Relaxed crystal structures

PbZnO3 (R3c), relaxed in r2SCANh:
{"group": "R3c", "cell": {"a": 5.404, "c": 14.301}, "sites": [["Pb", "6a", 0, 0, 0], ["Zn", "6a", 0, 0, 0.2175], ["O", "18b", 0.0403, 0.3605, 0.2742]]}

PbTiO3 (P4mm), relaxed in r2SCANh:
{"group": "P4mm", "cell": {"a": 3.831, "c": 4.486}, "sites": [["Pb", "1a", 0, 0, 0], ["Ti", "1b", 0.5, 0.5, 0.5495], ["O", "1b", 0.5, 0.5, 0.1636], ["O", "2c", 0.5, 0, 0.6535]]}

BaTiO3 (P4mm), relaxed in r2SCANh:
{"group": "P4mm", "cell": {"a": 3.962, "c": 4.104}, "sites": [["Ba", "1a", 0, 0, 0], ["Ti", "1b", 0.5, 0.5, 0.5186], ["O", "1b", 0.5, 0.5, 0.9599], ["O", "2c", 0.5, 0, 0.4779]]}

KNbO3 (P4mm), relaxed in r2SCANh:
{"group": "P4mm", "cell": {"a": 3.963, "c": 4.098}, "sites": [["K", "1a", 0, 0, 0], ["Nb", "1b", 0.5, 0.5, 0.5175], ["O", "1b", 0.5, 0.5, 0.9654], ["O", "2c", 0.5, 0, 0.4726]]}

PbThO3 (P4/nmm), relaxed in r2SCANh:
{"group": "P4/nmm", "origin": 2, "cell": {"a": 3.977, "c": 10.898}, "sites": [["Th", "2c", 0.25, 0.25, 0.1279], ["Pb", "2c", 0.25, 0.25, 0.6367], ["O", "2a", 0.75, 0.25, 0], ["O", "4f", 0.75, 0.25, 0.255]]}

RbNbO3 (P4mm), relaxed in r2SCANh:
{"group": "P4mm", "cell": {"a": 3.825, "c": 5.51}, "sites": [["Rb", "1a", 0, 0, 0], ["Nb", "1b", 0.5, 0.5, 0.4911], ["O", "1b", 0.5, 0.5, 0.8124], ["O", "2c", 0.5, 0, 0.4021]]}

CaPbO3 (R-3), relaxed in r2SCANh:
{"group": "R-3", "cell": {"a": 5.683, "c": 15.332}, "sites": [["Ca", "6c", 0, 0, 0.3607], ["Pb", "6c", 0, 0, 0.1489], ["O", "18f", 0.3061, 0.0239, 0.2456]]}

TlLaO3 (R-3), relaxed in r2SCAN:
{"group": "R-3", "cell": {"a": 6, "c": 15.36}, "sites": [["La", "6c", 0, 0, 0.3667], ["Tl", "6c", 0, 0, 0.1429], ["O", "18f", 0.3005, 0.02, 0.2487]]}

CaBiO3 (R3), relaxed in r2SCANh:
{"group": "R3", "cell": {"a": 5.801, "c": 15.251}, "sites": [["Bi", "3a", 0, 0, 0.992], ["Bi", "3a", 0, 0, 0.5025], ["Ca", "3a", 0, 0, 0.2843], ["Ca", "3a", 0, 0, 0.7781], ["O", "9b", 0.0439, 0.3341, 0.0573], ["O", "9b", 0.624, 0.9376, 0.5659]]}

TlNbO3 (P4mm), relaxed in r2SCANh:
{"group": "P4mm", "cell": {"a": 3.825, "c": 5.496}, "sites": [["Tl", "1a", 0, 0, 0], ["Nb", "1b", 0.5, 0.5, 0.4749], ["O", "1b", 0.5, 0.5, 0.7959], ["O", "2c", 0.5, 0, 0.3819]]}
